Relaxed crystal structures

PtMoO4 (C2/c), relaxed in r2SCAN+U:
{"group": "C2/c", "cell": {"a": 9.44, "b": 4.414, "c": 9.44, "beta": 89.4}, "sites": [["Pt", "4c", 0.25, 0.25, 0], ["Mo", "4e", 0, 0.5421, 0.25], ["O", "8f", 0.0807, 0.3078, 0.1196], ["O", "8f", 0.1292, 0.7762, 0.3313]]}

Ir2Mo3O12 (R-3c), relaxed in r2SCAN+U:
{"group": "R-3c", "cell": {"a": 9.285, "c": 23.815}, "sites": [["Ir", "12c", 0, 0, 0.1421], ["Mo", "18e", 0.2801, 0, 0.25], ["O", "36f", 0.0377, 0.1907, 0.9056], ["O", "36f", 0.0411, 0.191, 0.1905]]}

PtMoO4 (I-4), relaxed in r2SCAN+U:
{"group": "I-4", "cell": {"a": 6.685, "c": 4.257}, "sites": [["Mo", "2a", 0, 0, 0], ["Pt", "2c", 0, 0.5, 0.25], ["O", "8g", 0.0506, 0.2099, 0.2439]]}

PtMoO4 (I-4), relaxed in r2SCANh:
{"group": "I-4", "cell": {"a": 6.669, "c": 4.267}, "sites": [["Mo", "2a", 0, 0, 0], ["Pt", "2c", 0, 0.5, 0.25], ["O", "8g", 0.0493, 0.209, 0.2424]]}

Ir2Mo3O12 (Ia-3d), relaxed in r2SCAN+U:
{"group": "Ia-3d", "cell": {"a": 12.828}, "sites": [["Ir", "16a", 0, 0, 0], ["Mo", "24d", 0.375, 0, 0.25], ["O", "96h", 0.0416, 0.0361, 0.6452]]}

PtMoO4 (P21/c), relaxed in r2SCAN+U:
{"group": "P2_1/c", "cell": {"a": 6.692, "b": 4.399, "c": 13.314, "beta": 90.01}, "sites": [["Mo", "4e", 0.2497, 0.026, 0.1251], ["Pt", "4e", 0.7501, 0.2547, 0.1243], ["O", "4e", 0.3011, 0.794, 0.231], ["O", "4e", 0.1979, 0.7886, 0.0204], ["O", "4e", 0.4603, 0.2587, 0.0987], ["O", "4e", 0.0402, 0.2628, 0.1499]]}

Ir2Mo3O12 (P213), relaxed in r2SCAN+U:
{"group": "P2_13", "cell": {"a": 10.604}, "sites": [["Ir", "4a", 0.3349, 0.3349, 0.3349], ["Ir", "4a", 0.612, 0.612, 0.612], ["Mo", "12b", 0.1982, 0.3761, 0.0217], ["O", "12b", 0.285, 0.2548, 0.9495], ["O", "12b", 0.0351, 0.3324, 0.0091], ["O", "12b", 0.2231, 0.5195, 0.9387], ["O", "12b", 0.24, 0.3909, 0.1829]]}

PtMoO4 (P4/n), relaxed in r2SCAN+U:
{"group": "P4/n", "origin": 1, "cell": {"a": 6.697, "c": 4.363}, "sites": [["Mo", "2a", 0, 0, 0], ["Pt", "2c", 0, 0.5, 0.2326], ["O", "8g", 0.05, 0.2102, 0.2366]]}
